Relaxed structures: Ia-3 In2O3(110) on Fm-3m ZrO2(110)

1 cell of In2O3(110) on 4 of ZrO2(110), with [1-11] along [1-1-1]; the film is strained by +0.1% and +0.1% in the plane and +0.0% along its normal. The learned potential PET-MAD placed the film on the substrate, for up to three pairs of terminations. DFT then relaxed up to 6 Å on each side of the interface, with the rest of the substrate held and the rest of the film rigid, and the same atoms of each slab alone.

The interface (48 In, 160 O and 44 Zr atoms), relaxed in r2SCAN+rVV10:
252
Lattice="7.1852 5.0807 0 -7.1852 5.0807 0 0 0 53.76" pbc="T T F"
O -5.389 3.863 7.021
O -1.797 3.863 7.021
O 1.796 3.863 7.021
O 5.388 3.863 7.021
O -5.389 6.308 7.021
O -1.796 6.308 7.021
O 1.796 6.308 7.021
O 5.389 6.308 7.021
Zr -3.592 5.079 7.285
Zr 0.001 5.079 7.285
Zr 3.593 5.079 7.285
Zr 0.001 10.16 7.285
Zr -1.795 2.539 8.675
Zr 1.798 2.539 8.675
Zr -1.795 7.62 8.675
Zr 1.798 7.62 8.675
O 0.001 1.272 8.858
O -3.591 3.796 8.857
O 0.002 3.796 8.857
O 3.594 3.796 8.857
O -3.592 6.353 8.858
O 0.001 6.353 8.858
O 3.593 6.353 8.858
O 0.002 8.877 8.857
Zr 0 0 10.725
O -1.796 1.271 10.651
O 1.797 1.271 10.651
O -5.389 3.819 10.652
O -1.796 3.819 10.652
O 1.797 3.819 10.652
O 5.389 3.819 10.652
Zr -3.593 5.081 10.725
Zr 0 5.081 10.725
Zr 3.592 5.081 10.725
O -1.796 6.352 10.651
O 1.797 6.352 10.651
O 0 1.27 12.44
Zr -1.796 2.54 12.44
Zr 1.796 2.54 12.44
O -3.593 3.811 12.44
O 0 3.811 12.44
O 3.593 3.811 12.44
O -3.593 6.351 12.44
O 0 6.351 12.44
O 3.593 6.351 12.44
Zr -1.796 7.621 12.44
Zr 1.796 7.621 12.44
O 0 8.891 12.44
Zr 0 0 14.236
O -1.796 1.27 14.236
O 1.796 1.27 14.236
O -5.389 3.811 14.236
O -1.796 3.811 14.236
O 1.796 3.811 14.236
O 5.389 3.811 14.236
Zr -3.593 5.081 14.236
Zr 0 5.081 14.236
Zr 3.593 5.081 14.236
O -1.796 6.351 14.236
O 1.796 6.351 14.236
O 0 1.27 16.033
Zr -1.796 2.54 16.033
Zr 1.796 2.54 16.033
O -3.593 3.811 16.033
O 0 3.811 16.033
O 3.593 3.811 16.033
O -3.593 6.351 16.033
O 0 6.351 16.033
O 3.593 6.351 16.033
Zr -1.796 7.621 16.033
Zr 1.796 7.621 16.033
O 0 8.891 16.033
Zr 0 0 17.829
O -1.796 1.27 17.829
O 1.796 1.27 17.829
O -5.389 3.811 17.829
O -1.796 3.811 17.829
O 1.796 3.811 17.829
O 5.389 3.811 17.829
Zr -3.593 5.081 17.829
Zr 0 5.081 17.829
Zr 3.593 5.081 17.829
O -1.796 6.351 17.829
O 1.796 6.351 17.829
O 0 1.27 19.625
Zr -1.796 2.54 19.625
Zr 1.796 2.54 19.625
O -3.593 3.811 19.625
O 0 3.811 19.625
O 3.593 3.811 19.625
O -3.593 6.351 19.625
O 0 6.351 19.625
O 3.593 6.351 19.625
Zr -1.796 7.621 19.625
Zr 1.796 7.621 19.625
O 0 8.891 19.625
O -1.718 3.65 21.449
Zr -3.627 5.025 21.369
Zr -7.153 5.074 21.421
Zr -0.017 5.086 21.448
Zr 3.632 5.051 21.393
O -5.348 6.214 21.442
O -1.914 6.192 21.402
O 1.78 8.74 21.389
O -1.72 8.769 21.447
O 1.649 3.65 21.456
O 1.924 6.197 21.468
O 5.348 6.225 21.459
O -0.008 6.64 22.852
O 3.48 3.947 23.132
O -0.016 1.428 23.181
O -3.551 3.96 23.158
Zr -1.79 7.571 23.204
Zr -1.803 2.576 23.289
Zr 1.748 2.616 23.286
Zr 1.826 7.57 23.253
O 0.22 9.054 23.278
O -0.098 4.005 23.403
O -3.659 6.513 23.399
O 3.676 6.486 23.461
O 5.342 3.798 24.763
O 1.5 6.215 24.914
Zr 3.616 4.984 25.013
Zr -3.588 5.159 24.97
O -1.608 6.246 24.954
Zr 0.022 10.086 24.968
O -5.084 3.687 25.147
O 1.874 3.735 25.065
O -2.039 3.729 25.247
O -1.577 1.157 25.266
Zr -0.021 4.819 25.31
O -5.524 6.252 25.262
O 3.774 3.7 26.744
In 1.608 7.453 26.736
O -0.09 8.968 26.727
In -1.742 7.476 26.819
In -1.888 2.399 26.948
O 0.073 3.359 26.886
O 3.422 6.353 26.889
In 2.028 2.434 27.019
O -3.432 5.989 26.998
O -0.054 6.099 27.172
O -2.084 3.846 28.544
In 3.86 4.89 28.515
O -1.483 1.063 28.625
O 1.906 8.445 28.567
O 1.498 1.081 28.734
In -0.008 4.596 28.715
In 0.021 9.697 28.746
O 2.031 3.826 28.84
In -3.833 4.987 28.891
O -1.79 8.414 28.858
O 0.116 6.146 30.16
O 3.43 6.057 30.231
In -2.053 2.421 30.257
O -3.434 6.52 30.403
In 1.796 2.405 30.461
In 1.813 7.492 30.501
O -0.166 3.37 30.55
In -1.542 7.473 30.727
O -3.69 3.757 30.808
O 0.188 8.909 30.764
In 0.247 4.945 32.028
O -1.733 1.435 32.108
O -5.644 6.057 32.107
O 2.118 3.747 32.169
In -3.59 5.288 32.269
In 3.595 5.284 32.269
O 5.073 3.742 32.368
O -1.536 6.055 32.432
O 1.74 6.513 32.428
In 6.944 4.948 32.509
O -3.488 3.743 33.74
In 1.555 2.404 33.824
O -0.157 3.831 33.804
O 0.161 8.455 34
In -1.793 2.405 34.063
O -3.747 6.515 34.127
In -1.792 7.485 34.064
O 3.756 6.058 34.323
In 2.044 7.487 34.302
O -0.1 1.066 34.387
In -3.345 4.943 35.618
O 1.858 3.376 35.698
O 5.136 3.835 35.696
O -1.474 6.146 35.759
In 0.004 4.607 35.858
In 0.006 9.683 35.858
O -1.854 3.375 36.018
O -5.127 3.834 36.02
O 1.482 6.145 35.957
In 3.353 4.946 36.099
O 0.104 1.065 37.33
O -3.753 6.058 37.393
In -2.037 7.489 37.412
O 3.753 6.519 37.589
In 1.8 2.405 37.653
In 1.8 7.486 37.653
O -0.154 8.453 37.717
In -1.548 2.402 37.893
O 0.168 3.832 37.913
O 3.495 3.744 37.975
In -6.939 4.945 39.207
O -5.068 3.747 39.348
O 1.541 6.057 39.286
O -1.732 6.515 39.287
In -3.59 5.284 39.448
In 3.595 5.288 39.447
O -2.112 3.742 39.546
O 1.74 1.433 39.607
O 5.649 6.055 39.611
In -0.242 4.948 39.688
O 3.697 3.743 40.919
In 1.555 7.484 41.003
O -0.157 8.911 40.983
In -1.792 2.405 41.242
O 0.161 3.375 41.179
In -1.793 7.486 41.242
O 3.439 6.515 41.306
In 2.044 2.406 41.481
O -3.429 6.058 41.502
O -0.1 6.147 41.566
In 3.851 4.931 42.767
O -1.448 1.073 42.926
O -2.062 3.847 42.876
O 1.88 8.47 42.865
In 0.006 4.604 43.027
In 0.01 9.689 42.991
O 1.485 1.076 43.177
O 2.053 3.837 43.191
O -1.85 8.456 43.198
In -3.843 4.956 43.253
O 3.439 6.121 44.451
O 0.065 6.187 44.483
In -2.042 2.433 44.586
O -3.444 6.584 44.738
In 1.804 7.494 44.839
In 1.788 2.436 44.893
O -0.165 3.364 44.883
O 0.199 8.919 45.016
In -1.552 7.505 45.135
O -3.694 3.753 45.172
In 0.324 5.016 46.313
In 3.569 5.286 46.449
O -1.836 1.502 46.499
O 2.06 3.817 46.457
In 6.846 5.156 46.533
In -3.58 5.354 46.484
O -5.585 5.934 46.578
O 5.167 3.86 46.653
O -1.591 5.788 46.753
O 1.819 6.529 46.751

The strained slab of Ia-3 In2O3(110) alone (48 In and 72 O atoms), relaxed in r2SCAN+rVV10:
120
Lattice="7.1852 5.0807 0 -7.1852 5.0807 0 0 0 33.6" pbc="T T F"
O 3.742 3.693 6.732
O -0.077 8.783 6.79
O 3.461 6.71 6.945
O 0.137 3.029 6.953
In 1.488 7.4 7.027
In -1.797 7.461 7.148
In -1.797 2.405 7.151
In 2.126 2.422 7.324
O -3.447 6.094 7.278
O -0.105 6.085 7.261
In 3.821 4.948 8.464
O -2.044 3.861 8.649
In 0.004 4.582 8.728
O 5.673 6.106 8.707
O 1.909 8.477 8.745
In 0.012 9.671 8.8
O 1.467 1.055 8.949
O 2.028 3.87 8.961
In -3.818 4.99 9.047
O -1.848 8.489 9.035
O 0.114 6.13 10.251
O 3.433 6.055 10.302
In -2.046 2.404 10.381
In 1.785 2.409 10.607
O -0.166 3.369 10.644
O -3.435 6.536 10.553
In 1.811 7.486 10.64
O -3.659 3.749 10.929
In -1.534 7.474 10.855
O 0.181 8.902 10.878
In 0.247 4.938 12.147
O -1.732 1.428 12.227
O -5.644 6.05 12.226
O 2.118 3.74 12.288
In -3.59 5.282 12.387
In 3.595 5.278 12.388
O 5.073 3.736 12.486
O 1.74 6.507 12.547
In 6.944 4.941 12.628
O -1.536 6.049 12.551
In 1.555 2.397 13.943
O -3.488 3.736 13.859
O -0.157 3.824 13.923
O 0.161 8.449 14.119
In -1.793 2.399 14.182
O -3.747 6.509 14.246
In -1.792 7.479 14.182
O 3.756 6.052 14.442
In 2.044 7.48 14.421
O -0.1 1.059 14.506
In -3.345 4.936 15.736
O 1.858 3.37 15.817
O 5.136 3.828 15.815
O -1.474 6.139 15.878
In 0.005 4.601 15.977
In 0.006 9.677 15.977
O -1.854 3.368 16.137
O -5.127 3.828 16.139
O 1.482 6.138 16.076
In 3.353 4.939 16.218
O 0.104 1.059 17.449
O -3.753 6.051 17.512
In -2.037 7.483 17.531
O 3.753 6.512 17.707
In 1.8 2.398 17.772
In 1.8 7.48 17.772
O -0.154 8.446 17.836
In -1.548 2.395 18.012
O 0.168 3.825 18.032
O 3.495 3.737 18.094
In -6.939 4.938 19.326
O 1.541 6.05 19.404
O -1.732 6.509 19.406
O -5.068 3.74 19.467
In -3.59 5.277 19.566
In 3.595 5.282 19.566
O 1.74 1.426 19.726
O -2.112 3.736 19.665
O 5.649 6.049 19.729
In -0.242 4.941 19.806
O 3.697 3.736 21.038
In 1.555 7.478 21.122
O -0.157 8.905 21.101
O 0.161 3.368 21.297
In -1.792 2.398 21.361
O 3.439 6.509 21.425
In -1.793 7.479 21.361
In 2.044 2.399 21.599
O -3.429 6.052 21.62
O -0.1 6.14 21.684
In 3.851 4.925 22.885
O -1.448 1.066 23.045
O -2.062 3.84 22.995
O 1.88 8.463 22.984
In 0.006 4.597 23.146
In 0.01 9.682 23.11
O 1.485 1.07 23.296
O 2.053 3.831 23.31
O -1.85 8.449 23.316
In -3.843 4.949 23.372
O 3.439 6.114 24.57
O 0.065 6.181 24.602
In -2.042 2.426 24.705
O -3.444 6.577 24.857
In 1.788 2.429 25.012
O -0.165 3.357 25.002
In 1.804 7.487 24.958
O 0.199 8.913 25.135
O -3.694 3.747 25.291
In -1.552 7.499 25.253
In 0.324 5.01 26.431
O -1.836 1.495 26.618
O 2.06 3.81 26.576
In -3.58 5.347 26.603
In 3.569 5.279 26.567
In 6.846 5.15 26.652
O -5.585 5.927 26.697
O 5.167 3.853 26.771
O -1.591 5.781 26.872
O 1.819 6.522 26.87

The interface (48 In, 160 O and 44 Zr atoms), relaxed in r2SCAN+rVV10:
252
Lattice="7.1852 5.0807 0 -7.1852 5.0807 0 0 0 53.76" pbc="T T F"
O -5.389 3.863 6.95
O -1.797 3.863 6.95
O 1.796 3.863 6.95
O 5.388 3.863 6.95
O -5.389 6.308 6.951
O -1.796 6.308 6.951
O 1.796 6.308 6.951
O 5.389 6.308 6.951
Zr -3.592 5.079 7.214
Zr 0.001 5.079 7.214
Zr 3.593 5.079 7.214
Zr 0.001 10.16 7.214
Zr -1.795 2.539 8.604
Zr 1.798 2.539 8.604
Zr -1.795 7.62 8.604
Zr 1.798 7.62 8.604
O 0.001 1.272 8.787
O -3.591 3.796 8.786
O 0.002 3.796 8.786
O 3.594 3.796 8.786
O -3.592 6.353 8.787
O 0.001 6.353 8.787
O 3.593 6.353 8.787
O 0.002 8.877 8.786
O -1.796 1.271 10.581
O 1.797 1.271 10.581
O -5.389 3.819 10.581
O -1.796 3.819 10.581
O 1.797 3.819 10.581
O 5.389 3.819 10.581
O -1.796 6.352 10.581
O 1.797 6.352 10.581
Zr 0 0 10.654
Zr -3.593 5.081 10.654
Zr 0 5.081 10.654
Zr 3.592 5.081 10.654
O 0 1.27 12.369
Zr -1.796 2.54 12.369
Zr 1.796 2.54 12.369
O -3.593 3.811 12.369
O 0 3.811 12.369
O 3.593 3.811 12.369
O -3.593 6.351 12.369
O 0 6.351 12.369
O 3.593 6.351 12.369
Zr -1.796 7.621 12.369
Zr 1.796 7.621 12.369
O 0 8.891 12.369
Zr 0 0 14.166
O -1.796 1.27 14.166
O 1.796 1.27 14.166
O -5.389 3.811 14.166
O -1.796 3.811 14.166
O 1.796 3.811 14.166
O 5.389 3.811 14.166
Zr -3.593 5.081 14.166
Zr 0 5.081 14.166
Zr 3.593 5.081 14.166
O -1.796 6.351 14.166
O 1.796 6.351 14.166
O 0 1.27 15.962
Zr -1.796 2.54 15.962
Zr 1.796 2.54 15.962
O -3.593 3.811 15.962
O 0 3.811 15.962
O 3.593 3.811 15.962
O -3.593 6.351 15.962
O 0 6.351 15.962
O 3.593 6.351 15.962
Zr -1.796 7.621 15.962
Zr 1.796 7.621 15.962
O 0 8.891 15.962
Zr 0 0 17.758
O -1.796 1.27 17.758
O 1.796 1.27 17.758
O -5.389 3.811 17.758
O -1.796 3.811 17.758
O 1.796 3.811 17.758
O 5.389 3.811 17.758
Zr -3.593 5.081 17.758
Zr 0 5.081 17.758
Zr 3.593 5.081 17.758
O -1.796 6.351 17.758
O 1.796 6.351 17.758
O 0 1.27 19.555
Zr -1.796 2.54 19.555
Zr 1.796 2.54 19.555
O -3.593 3.811 19.555
O 0 3.811 19.555
O 3.593 3.811 19.555
O -3.593 6.351 19.555
O 0 6.351 19.555
O 3.593 6.351 19.555
Zr -1.796 7.621 19.555
Zr 1.796 7.621 19.555
O 0 8.891 19.555
O 1.812 1.383 21.328
O -1.774 3.92 21.287
O 5.368 3.922 21.288
Zr 0.021 5.096 21.316
Zr 3.562 5.094 21.317
O 1.782 6.445 21.266
Zr -0.016 0.016 21.362
O -1.772 1.368 21.417
O 1.786 3.902 21.393
Zr -3.57 5.101 21.366
O -1.819 6.456 21.402
O -5.381 3.919 21.451
O 0.096 6.28 23.104
O 3.445 6.303 23.089
O 0.15 1.18 23.169
Zr -1.739 2.537 23.178
Zr 1.815 2.468 23.214
O -0.017 3.748 23.202
O 3.602 3.749 23.155
O -3.381 3.762 23.235
O -3.688 6.259 23.182
Zr -1.854 7.625 23.168
Zr 1.772 7.653 23.169
O -0.188 8.833 23.2
O -5.383 3.989 24.651
O 5.355 6.303 24.703
Zr 3.574 5.162 24.821
O -1.748 6.338 24.795
Zr 0.021 5.123 24.854
Zr -3.585 5.02 25.012
Zr 7.174 5.078 24.979
O 1.751 6.466 24.963
O -5.342 6.348 25.065
O 1.797 3.868 25.173
O 5.225 3.853 25.186
O -1.644 3.846 25.297
O -0.204 1.419 26.705
O 3.645 5.98 26.745
In -1.591 7.519 26.71
O 0.244 8.848 26.788
In 1.802 2.303 26.853
O -3.866 3.733 26.868
O -0.047 5.992 26.905
O -3.389 6.407 26.889
In 1.784 7.365 26.876
In -2.008 2.52 26.958
O 1.892 3.782 28.292
In 6.93 5.107 28.413
O -2.007 8.709 28.409
O -1.637 4.103 28.53
In -3.595 5.066 28.582
In 3.588 5.113 28.678
O -5.537 6.065 28.69
In 0.218 5.09 28.842
O -1.9 1.355 28.931
O 1.919 6.529 28.879
In 2.028 2.537 30.165
O -3.867 3.657 30.23
O -3.276 6.414 30.293
O 0.047 9.193 30.257
In -1.803 2.9 30.389
In -1.814 7.953 30.428
O -0.336 6.424 30.501
O 0.257 3.665 30.559
O 3.497 4.106 30.584
In 1.537 7.635 30.654
O -1.706 1.347 31.866
O 1.626 1.434 31.93
In -3.848 5.088 31.95
O 1.943 6.059 32.126
In -0.011 0.009 32.19
In -0.009 5.089 32.19
O -1.964 4.119 32.254
In 3.826 5.09 32.428
O -1.646 8.743 32.449
O 1.683 8.831 32.513
In -1.562 2.547 33.744
O -3.545 6.061 33.825
O -0.267 6.519 33.822
O 0.308 3.75 33.885
In 1.787 2.211 33.985
In 1.789 7.287 33.984
O -0.072 0.979 34.145
O 3.265 3.748 34.083
O 3.841 6.519 34.147
In -2.05 7.63 34.225
O -5.299 3.75 35.456
O -1.97 3.662 35.52
In -0.255 5.093 35.538
O 5.536 4.123 35.715
In -3.603 5.09 35.779
In 3.583 5.09 35.779
O 1.628 6.056 35.843
O 1.95 1.436 36.039
In -6.951 5.086 36.019
O -1.907 6.428 36.102
In 2.029 7.63 37.333
O 3.323 3.66 37.412
O 0.05 4.119 37.413
O 3.9 6.431 37.475
In -1.808 2.888 37.574
In -1.808 7.973 37.574
O -0.33 1.346 37.673
O -3.663 4.117 37.733
O 0.247 8.74 37.737
In 1.541 2.552 37.814
O -1.705 6.427 39.045
In 3.338 5.088 39.129
O 1.626 6.515 39.109
O -5.242 6.059 39.305
In -0.01 0.008 39.369
O 5.221 4.119 39.432
In -0.011 5.09 39.368
O -1.646 3.662 39.628
In -3.359 5.09 39.607
O 1.683 3.75 39.692
In -1.562 7.627 40.923
O -0.267 1.438 41.001
O 3.64 6.061 41.003
O 0.308 8.831 41.064
In 1.789 2.206 41.163
In 1.787 7.292 41.163
O -3.921 3.748 41.262
O -0.071 6.059 41.323
O -3.344 6.519 41.325
In -2.05 2.55 41.404
O 1.853 3.739 42.624
In 6.916 5.093 42.694
O -1.986 8.746 42.675
O -1.64 4.118 42.908
In -3.588 5.078 42.943
In 3.57 5.082 42.909
O -5.553 6.032 43.004
In 0.24 5.084 43.17
O 1.949 6.514 43.248
O 5.27 6.433 43.305
In 2.014 2.499 44.505
O 0.047 9.159 44.517
O -3.827 3.616 44.595
O -3.272 6.433 44.604
In -1.806 2.901 44.824
O 3.474 4.089 44.806
O -0.289 6.462 44.841
In -1.814 7.978 44.751
O 0.238 3.619 44.902
In 1.563 7.622 45.085
In -3.927 5.072 46.234
O -1.69 1.41 46.312
O 1.655 1.409 46.293
In -0.004 0.032 46.403
In -0.005 5.081 46.41
In 3.897 5.173 46.525
O -1.936 4.45 46.594
O 1.917 5.865 46.594
O -1.726 8.863 46.764
O 1.64 8.882 46.824

The strained slab of Ia-3 In2O3(110) alone (48 In and 72 O atoms), relaxed in r2SCAN+rVV10:
120
Lattice="7.1852 5.0807 0 -7.1852 5.0807 0 0 0 33.6" pbc="T T F"
O -0.217 1.708 6.727
O 3.559 6.049 6.737
O 0.215 8.71 6.843
O -3.404 6.638 6.896
In 1.773 2.135 7.013
O -3.869 3.673 7.042
O 0.028 5.994 6.992
In 1.81 7.287 7.032
In -1.468 7.412 6.953
In -2.131 2.474 7.179
O 1.888 3.736 8.31
In 6.928 5.069 8.344
O -2.009 8.731 8.462
O -1.637 4.125 8.603
In -3.588 5.058 8.591
In 3.574 5.079 8.644
O -5.548 5.993 8.747
In 0.237 5.06 8.9
O 5.312 6.386 9.002
O 1.941 6.454 9.03
In 2.041 2.539 10.23
O -3.86 3.658 10.293
O -3.287 6.417 10.306
O 0.041 9.203 10.282
In -1.81 2.891 10.454
In -1.814 7.967 10.487
O 0.261 3.647 10.609
O 3.502 4.106 10.618
O -0.357 6.422 10.561
In 1.528 7.644 10.713
O -1.707 1.345 11.916
O 1.625 1.433 11.98
In -3.849 5.087 12
In -0.012 0.008 12.239
In -0.011 5.088 12.239
O 1.942 6.058 12.176
O -1.965 4.118 12.303
In 3.825 5.089 12.478
O -1.647 8.741 12.499
O 1.682 8.83 12.563
In -1.563 2.545 13.794
O 0.307 3.748 13.935
O -3.546 6.059 13.874
O -0.268 6.518 13.872
In 1.786 2.21 14.034
In 1.788 7.286 14.034
O 3.264 3.747 14.133
O -0.073 0.977 14.194
O 3.84 6.517 14.196
In -2.051 7.629 14.275
O -5.3 3.748 15.506
O -1.971 3.66 15.569
In -0.256 5.092 15.588
O 5.535 4.121 15.765
In -3.604 5.088 15.829
In 3.581 5.089 15.829
O 1.627 6.055 15.893
O 1.949 1.434 16.089
In -6.952 5.085 16.069
O -1.909 6.427 16.151
In 2.028 7.628 17.383
O 3.322 3.659 17.462
O 0.049 4.118 17.463
O 3.899 6.43 17.524
In -1.809 2.886 17.623
In -1.809 7.971 17.623
O -0.331 1.345 17.722
O -3.664 4.116 17.783
O 0.246 8.738 17.787
In 1.54 2.55 17.863
O -1.707 6.426 19.095
In 3.337 5.087 19.179
O 1.625 6.514 19.159
In -0.011 0.007 19.418
In -0.012 5.089 19.418
O -5.243 6.058 19.355
O 5.22 4.118 19.482
O -1.648 3.661 19.678
O 1.682 3.749 19.741
In -3.36 5.089 19.657
In -1.563 7.626 20.972
O -0.268 1.437 21.05
O 3.639 6.059 21.053
O 0.307 8.829 21.114
In 1.788 2.205 21.213
In 1.786 7.29 21.213
O -3.922 3.747 21.312
O -0.073 6.058 21.373
O -3.345 6.517 21.375
In -2.051 2.548 21.453
O 1.852 3.738 22.673
In 6.915 5.092 22.743
O -1.987 8.744 22.724
O -1.641 4.116 22.958
In -3.589 5.076 22.992
In 3.568 5.08 22.958
O -5.554 6.03 23.054
In 0.239 5.082 23.22
O 1.948 6.512 23.297
O 5.269 6.431 23.354
In 2.013 2.497 24.555
O -3.828 3.615 24.644
O 0.045 9.158 24.567
O -3.273 6.431 24.653
In -1.815 7.977 24.8
In -1.807 2.9 24.874
O 3.473 4.087 24.856
O -0.29 6.461 24.891
O 0.237 3.618 24.951
In 1.562 7.62 25.135
O 1.653 1.407 26.343
In -3.928 5.071 26.284
O -1.691 1.409 26.361
In -0.005 0.031 26.453
In -0.006 5.079 26.46
O -1.937 4.449 26.644
In 3.896 5.171 26.574
O 1.916 5.863 26.644
O -1.728 8.861 26.814
O 1.639 8.881 26.874
